Relaxed surfaces of Nb2CuNi5 (P4/mmm)

Miller indices refer to the conventional cell with roughly a = 3.7 Å, c = 7.3 Å. A slab's termination, or an adsorbate's site, needn't be the most stable one. Unless it was free, the lattice is the bulk crystal's, which may come from another functional.

A (112) slab with H added as an adsorbate (10 Cu, 1 H, 20 Nb and 50 Ni atoms), relaxed in r2SCAN with the first 48 atoms held:
81
Lattice="5.1765 8.9505 0 -5.1765 8.9505 0 0 0 23.2327" pbc="T T F"
Cu 0 7.51 6.026
Cu 0 16.46 6.026
Nb -2.588 7.471 6.15
Nb 2.588 7.471 6.15
Ni 0 2.978 6.197
Ni -1.251 5.24 6.191
Ni 1.251 5.24 6.191
Ni -3.932 9.687 6.221
Ni -1.244 9.687 6.221
Ni 1.244 9.687 6.221
Ni 3.932 9.687 6.221
Nb -2.588 11.901 6.247
Ni 0 11.929 6.197
Nb 2.588 11.901 6.247
Ni -1.251 14.191 6.191
Ni 1.251 14.191 6.191
Nb 0 1.506 8.247
Cu -2.588 5.956 8.241
Nb 0 5.985 8.175
Cu 2.588 5.956 8.241
Nb 0 10.456 8.247
Nb 0 14.935 8.175
Ni -1.301 3.719 8.29
Ni 1.301 3.719 8.29
Ni -3.87 8.169 8.25
Ni -1.307 8.169 8.25
Ni 1.307 8.169 8.25
Ni 3.87 8.169 8.25
Ni -2.588 10.438 8.264
Ni 2.588 10.438 8.264
Ni -1.301 12.67 8.29
Ni 1.301 12.67 8.29
Ni -1.287 6.697 10.34
Ni 1.287 6.697 10.34
Ni -1.287 15.647 10.34
Ni 1.287 15.647 10.34
Ni -1.287 2.223 10.393
Ni 1.287 2.223 10.393
Cu 0 4.46 10.366
Nb -2.588 8.935 10.366
Ni 0 8.935 10.366
Nb 2.588 8.935 10.366
Ni -1.287 11.173 10.393
Ni 1.287 11.173 10.393
Nb -2.588 13.41 10.366
Cu 0 13.41 10.366
Nb 2.588 13.41 10.366
Ni 0 17.886 10.366
Ni -1.3 5.197 12.441
Ni 1.3 14.148 12.441
Ni 1.307 5.185 12.463
Ni -2.588 7.425 12.468
Nb 0.006 7.407 12.48
Ni 2.588 7.43 12.454
Ni -3.872 9.69 12.48
Ni -1.305 9.69 12.48
Ni 1.309 9.697 12.483
Ni 3.868 9.697 12.483
Cu -2.588 11.887 12.477
Cu 2.588 11.912 12.487
Ni -1.307 14.135 12.463
Nb -0.006 16.357 12.48
Nb -0.004 2.932 12.559
Nb 0.004 11.882 12.559
Ni -1.258 3.686 14.539
Ni 1.283 3.673 14.548
Nb -2.588 5.974 14.483
Ni -0.011 5.956 14.525
Nb 2.588 5.992 14.518
Ni -3.934 8.188 14.505
Ni -1.243 8.188 14.505
Ni 1.247 8.186 14.508
Ni 3.929 8.186 14.508
Ni -1.283 12.623 14.548
Ni 1.258 12.636 14.539
Ni 0.011 14.907 14.525
Nb -2.588 10.384 14.58
Nb 2.588 10.404 14.58
Cu 0.002 1.417 14.702
Cu -0.002 10.367 14.702
H -2.588 13.124 15.556

A (112) slab with H added as an adsorbate (10 Cu, 1 H, 20 Nb and 50 Ni atoms), relaxed in r2SCAN with the first 48 atoms held:
81
Lattice="5.1765 8.9505 0 -5.1765 8.9505 0 0 0 23.2327" pbc="T T F"
Cu 0 7.51 6.026
Cu 0 16.46 6.026
Nb -2.588 7.471 6.15
Nb 2.588 7.471 6.15
Ni 0 2.978 6.197
Ni -1.251 5.24 6.191
Ni 1.251 5.24 6.191
Ni -3.932 9.687 6.221
Ni -1.244 9.687 6.221
Ni 1.244 9.687 6.221
Ni 3.932 9.687 6.221
Nb -2.588 11.901 6.247
Ni 0 11.929 6.197
Nb 2.588 11.901 6.247
Ni -1.251 14.191 6.191
Ni 1.251 14.191 6.191
Nb 0 1.506 8.247
Cu -2.588 5.956 8.241
Nb 0 5.985 8.175
Cu 2.588 5.956 8.241
Nb 0 10.456 8.247
Nb 0 14.935 8.175
Ni -1.301 3.719 8.29
Ni 1.301 3.719 8.29
Ni -3.87 8.169 8.25
Ni -1.307 8.169 8.25
Ni 1.307 8.169 8.25
Ni 3.87 8.169 8.25
Ni -2.588 10.438 8.264
Ni 2.588 10.438 8.264
Ni -1.301 12.67 8.29
Ni 1.301 12.67 8.29
Ni -1.287 6.697 10.34
Ni 1.287 6.697 10.34
Ni -1.287 15.647 10.34
Ni 1.287 15.647 10.34
Ni -1.287 2.223 10.393
Ni 1.287 2.223 10.393
Cu 0 4.46 10.366
Nb -2.588 8.935 10.366
Ni 0 8.935 10.366
Nb 2.588 8.935 10.366
Ni -1.287 11.173 10.393
Ni 1.287 11.173 10.393
Nb -2.588 13.41 10.366
Cu 0 13.41 10.366
Nb 2.588 13.41 10.366
Ni 0 17.886 10.366
Ni -1.303 5.201 12.44
Ni 1.303 14.151 12.44
Ni 1.303 5.183 12.459
Ni -2.588 7.433 12.472
Nb 0.004 7.407 12.481
Ni 2.588 7.417 12.462
Ni -3.875 9.693 12.479
Ni -1.302 9.693 12.479
Ni 1.308 9.695 12.481
Ni 3.869 9.695 12.481
Cu -2.588 11.887 12.474
Cu 2.588 11.909 12.485
Ni -1.303 14.133 12.459
Nb -0.004 16.358 12.481
Nb -0.006 2.937 12.56
Nb 0.006 11.887 12.56
Ni -1.258 3.686 14.535
Ni -0.006 5.949 14.527
Nb -2.588 5.981 14.487
Nb 2.588 5.988 14.506
Ni -3.936 8.184 14.509
Ni -1.24 8.184 14.509
Ni 1.25 8.177 14.508
Ni 3.926 8.177 14.508
Ni 1.258 12.637 14.535
Ni 0.006 14.899 14.527
Ni 1.289 3.693 14.551
Nb -2.588 10.401 14.595
Nb 2.588 10.404 14.582
Ni -1.289 12.643 14.551
Cu -0.004 1.4 14.684
Cu 0.004 10.35 14.684
H -2.588 12.28 15.597

A (112) slab with H added as an adsorbate (10 Cu, 1 H, 20 Nb and 50 Ni atoms), relaxed in r2SCAN with the first 48 atoms held:
81
Lattice="5.1765 8.9505 0 -5.1765 8.9505 0 0 0 23.2327" pbc="T T F"
Cu 0 7.51 6.026
Cu 0 16.46 6.026
Nb -2.588 7.471 6.15
Nb 2.588 7.471 6.15
Ni 0 2.978 6.197
Ni -1.251 5.24 6.191
Ni 1.251 5.24 6.191
Ni -3.932 9.687 6.221
Ni -1.244 9.687 6.221
Ni 1.244 9.687 6.221
Ni 3.932 9.687 6.221
Nb -2.588 11.901 6.247
Ni 0 11.929 6.197
Nb 2.588 11.901 6.247
Ni -1.251 14.191 6.191
Ni 1.251 14.191 6.191
Nb 0 1.506 8.247
Cu -2.588 5.956 8.241
Nb 0 5.985 8.175
Cu 2.588 5.956 8.241
Nb 0 10.456 8.247
Nb 0 14.935 8.175
Ni -1.301 3.719 8.29
Ni 1.301 3.719 8.29
Ni -3.87 8.169 8.25
Ni -1.307 8.169 8.25
Ni 1.307 8.169 8.25
Ni 3.87 8.169 8.25
Ni -2.588 10.438 8.264
Ni 2.588 10.438 8.264
Ni -1.301 12.67 8.29
Ni 1.301 12.67 8.29
Ni -1.287 6.697 10.34
Ni 1.287 6.697 10.34
Ni -1.287 15.647 10.34
Ni 1.287 15.647 10.34
Ni -1.287 2.223 10.393
Ni 1.287 2.223 10.393
Cu 0 4.46 10.366
Nb -2.588 8.935 10.366
Ni 0 8.935 10.366
Nb 2.588 8.935 10.366
Ni -1.287 11.173 10.393
Ni 1.287 11.173 10.393
Nb -2.588 13.41 10.366
Cu 0 13.41 10.366
Nb 2.588 13.41 10.366
Ni 0 17.886 10.366
Ni 1.305 5.191 12.445
Ni -1.3 14.148 12.439
Ni 1.303 14.152 12.441
Ni -1.296 5.195 12.453
Ni -2.588 7.432 12.464
Nb -0.003 7.409 12.487
Ni 2.589 7.433 12.455
Ni -3.864 9.694 12.481
Ni -1.307 9.702 12.483
Ni 1.304 9.699 12.481
Ni 3.868 9.697 12.482
Cu -2.593 11.922 12.508
Cu 2.584 11.915 12.487
Nb -0.002 16.364 12.484
Nb -0.001 2.925 12.559
Nb -0.002 11.885 12.558
Ni -1.275 3.659 14.541
Nb -2.579 5.971 14.479
Nb 2.605 5.978 14.487
Ni -3.923 8.182 14.507
Ni -1.242 8.181 14.504
Ni 1.255 8.189 14.502
Ni 3.944 8.185 14.508
Ni -1.239 12.625 14.544
Ni 1.253 12.634 14.539
Ni 0.002 14.893 14.536
Ni 1.272 3.668 14.588
Ni -0.005 5.92 14.574
Nb -2.589 10.401 14.59
Nb 2.588 10.402 14.578
Cu 0.005 1.41 14.703
Cu 0.001 10.36 14.701
H 1.163 5.037 15.561

A (112) slab with N added as an adsorbate (10 Cu, 1 N, 20 Nb and 50 Ni atoms), relaxed in r2SCAN with the first 48 atoms held:
81
Lattice="5.1765 8.9505 0 -5.1765 8.9505 0 0 0 23.2327" pbc="T T F"
Cu 0 7.51 6.026
Cu 0 16.46 6.026
Nb -2.588 7.471 6.15
Nb 2.588 7.471 6.15
Ni 0 2.978 6.197
Ni -1.251 5.24 6.191
Ni 1.251 5.24 6.191
Ni -3.932 9.687 6.221
Ni -1.244 9.687 6.221
Ni 1.244 9.687 6.221
Ni 3.932 9.687 6.221
Nb -2.588 11.901 6.247
Ni 0 11.929 6.197
Nb 2.588 11.901 6.247
Ni -1.251 14.191 6.191
Ni 1.251 14.191 6.191
Nb 0 1.506 8.247
Cu -2.588 5.956 8.241
Nb 0 5.985 8.175
Cu 2.588 5.956 8.241
Nb 0 10.456 8.247
Nb 0 14.935 8.175
Ni -1.301 3.719 8.29
Ni 1.301 3.719 8.29
Ni -3.87 8.169 8.25
Ni -1.307 8.169 8.25
Ni 1.307 8.169 8.25
Ni 3.87 8.169 8.25
Ni -2.588 10.438 8.264
Ni 2.588 10.438 8.264
Ni -1.301 12.67 8.29
Ni 1.301 12.67 8.29
Ni -1.287 6.697 10.34
Ni 1.287 6.697 10.34
Ni -1.287 15.647 10.34
Ni 1.287 15.647 10.34
Ni -1.287 2.223 10.393
Ni 1.287 2.223 10.393
Cu 0 4.46 10.366
Nb -2.588 8.935 10.366
Ni 0 8.935 10.366
Nb 2.588 8.935 10.366
Ni -1.287 11.173 10.393
Ni 1.287 11.173 10.393
Nb -2.588 13.41 10.366
Cu 0 13.41 10.366
Nb 2.588 13.41 10.366
Ni 0 17.886 10.366
Ni 1.306 5.178 12.423
Ni 2.588 7.396 12.423
Ni -1.306 14.128 12.423
Ni -1.324 5.22 12.459
Ni -2.588 7.44 12.475
Nb 0.014 7.392 12.475
Ni -3.903 9.676 12.496
Ni -1.273 9.676 12.496
Ni 1.311 9.702 12.482
Ni 3.866 9.702 12.482
Cu -2.588 11.868 12.53
Cu 2.588 11.912 12.484
Ni 1.324 14.171 12.459
Nb -0.014 16.342 12.475
Nb -0.006 2.959 12.561
Nb 0.006 11.91 12.561
Ni 1.266 3.629 14.536
Ni -1.269 3.734 14.522
Ni 0.057 5.87 14.506
Nb 2.588 5.93 14.483
Ni 1.371 8.187 14.47
Ni 3.805 8.187 14.47
Ni -1.266 12.58 14.536
Ni 1.269 12.685 14.522
Ni -0.057 14.82 14.506
Nb -2.588 6.239 14.615
Ni -4.293 8.157 14.626
Ni -0.883 8.157 14.626
Nb -2.588 10.053 14.628
Nb 2.588 10.433 14.587
Cu -0.035 1.49 14.706
Cu 0.035 10.441 14.706
N -2.588 8.213 15.402

A (112) slab with N added as an adsorbate (10 Cu, 1 N, 20 Nb and 50 Ni atoms), relaxed in r2SCAN with the first 48 atoms held:
81
Lattice="5.1765 8.9505 0 -5.1765 8.9505 0 0 0 23.2327" pbc="T T F"
Cu 0 7.51 6.026
Cu 0 16.46 6.026
Nb -2.588 7.471 6.15
Nb 2.588 7.471 6.15
Ni 0 2.978 6.197
Ni -1.251 5.24 6.191
Ni 1.251 5.24 6.191
Ni -3.932 9.687 6.221
Ni -1.244 9.687 6.221
Ni 1.244 9.687 6.221
Ni 3.932 9.687 6.221
Nb -2.588 11.901 6.247
Ni 0 11.929 6.197
Nb 2.588 11.901 6.247
Ni -1.251 14.191 6.191
Ni 1.251 14.191 6.191
Nb 0 1.506 8.247
Cu -2.588 5.956 8.241
Nb 0 5.985 8.175
Cu 2.588 5.956 8.241
Nb 0 10.456 8.247
Nb 0 14.935 8.175
Ni -1.301 3.719 8.29
Ni 1.301 3.719 8.29
Ni -3.87 8.169 8.25
Ni -1.307 8.169 8.25
Ni 1.307 8.169 8.25
Ni 3.87 8.169 8.25
Ni -2.588 10.438 8.264
Ni 2.588 10.438 8.264
Ni -1.301 12.67 8.29
Ni 1.301 12.67 8.29
Ni -1.287 6.697 10.34
Ni 1.287 6.697 10.34
Ni -1.287 15.647 10.34
Ni 1.287 15.647 10.34
Ni -1.287 2.223 10.393
Ni 1.287 2.223 10.393
Cu 0 4.46 10.366
Nb -2.588 8.935 10.366
Ni 0 8.935 10.366
Nb 2.588 8.935 10.366
Ni -1.287 11.173 10.393
Ni 1.287 11.173 10.393
Nb -2.588 13.41 10.366
Cu 0 13.41 10.366
Nb 2.588 13.41 10.366
Ni 0 17.886 10.366
Ni -1.28 14.125 12.409
Ni 1.312 14.146 12.433
Nb 0.003 2.935 12.548
Ni -1.283 5.2 12.465
Ni 1.315 5.2 12.455
Ni -2.594 7.424 12.456
Nb -0.013 7.418 12.471
Ni 2.579 7.427 12.47
Ni -3.871 9.7 12.477
Ni -1.315 9.705 12.467
Ni 1.296 9.677 12.508
Ni 3.866 9.695 12.481
Cu -2.582 11.927 12.498
Nb 0.006 11.883 12.548
Cu 2.589 11.9 12.48
Nb -0.007 16.358 12.483
Ni 1.239 3.647 14.538
Ni -1.264 3.666 14.526
Nb -2.607 5.968 14.495
Ni -3.926 8.188 14.505
Ni -1.33 8.227 14.481
Ni 3.958 8.185 14.489
Ni -1.231 12.601 14.544
Ni 1.265 12.619 14.529
Ni 0.046 14.863 14.533
Ni -0.081 5.938 14.602
Nb 2.667 5.967 14.607
Ni 1.209 8.234 14.608
Nb -2.61 10.405 14.581
Nb 2.582 10.394 14.579
Cu -0.01 1.417 14.708
Cu -0.016 10.374 14.691
N 1.24 6.69 15.607

A (112) slab (10 Cu, 20 Nb and 50 Ni atoms), relaxed in r2SCAN with the first 48 atoms held:
80
Lattice="5.1765 8.9505 0 -5.1765 8.9505 0 0 0 23.2327" pbc="T T F"
Cu 0 7.51 6.026
Cu 0 16.46 6.026
Nb -2.588 7.471 6.15
Nb 2.588 7.471 6.15
Ni 0 2.978 6.197
Ni -1.251 5.24 6.191
Ni 1.251 5.24 6.191
Ni -3.932 9.687 6.221
Ni -1.244 9.687 6.221
Ni 1.244 9.687 6.221
Ni 3.932 9.687 6.221
Nb -2.588 11.901 6.247
Ni 0 11.929 6.197
Nb 2.588 11.901 6.247
Ni -1.251 14.191 6.191
Ni 1.251 14.191 6.191
Nb 0 1.506 8.247
Cu -2.588 5.956 8.241
Nb 0 5.985 8.175
Cu 2.588 5.956 8.241
Nb 0 10.456 8.247
Nb 0 14.935 8.175
Ni -1.301 3.719 8.29
Ni 1.301 3.719 8.29
Ni -3.87 8.169 8.25
Ni -1.307 8.169 8.25
Ni 1.307 8.169 8.25
Ni 3.87 8.169 8.25
Ni -2.588 10.438 8.264
Ni 2.588 10.438 8.264
Ni -1.301 12.67 8.29
Ni 1.301 12.67 8.29
Ni -1.287 6.697 10.34
Ni 1.287 6.697 10.34
Ni -1.287 15.647 10.34
Ni 1.287 15.647 10.34
Ni -1.287 2.223 10.393
Ni 1.287 2.223 10.393
Cu 0 4.46 10.366
Nb -2.588 8.935 10.366
Ni 0 8.935 10.366
Nb 2.588 8.935 10.366
Ni -1.287 11.173 10.393
Ni 1.287 11.173 10.393
Nb -2.588 13.41 10.366
Cu 0 13.41 10.366
Nb 2.588 13.41 10.366
Ni 0 17.886 10.366
Ni -1.301 5.199 12.442
Ni 1.3 5.199 12.441
Ni -1.3 14.149 12.441
Ni 1.301 14.15 12.442
Ni -2.588 7.432 12.472
Nb 0 7.412 12.485
Ni 2.588 7.431 12.469
Ni -3.871 9.701 12.483
Ni -1.305 9.701 12.483
Ni 1.305 9.7 12.483
Ni 3.871 9.7 12.483
Cu -2.588 11.913 12.493
Cu 2.588 11.913 12.491
Nb 0 16.362 12.485
Nb 0 2.936 12.559
Nb 0 11.887 12.559
Ni -1.252 3.68 14.542
Ni 1.252 3.68 14.543
Ni 0 5.94 14.537
Nb -2.588 5.968 14.484
Nb 2.588 5.968 14.483
Ni -3.937 8.18 14.511
Ni -1.24 8.18 14.511
Ni 1.242 8.181 14.512
Ni 3.935 8.181 14.512
Ni -1.252 12.631 14.543
Ni 1.252 12.631 14.542
Ni 0 14.891 14.537
Nb -2.588 10.394 14.578
Nb 2.588 10.396 14.579
Cu -0.001 1.414 14.71
Cu 0.001 10.364 14.71
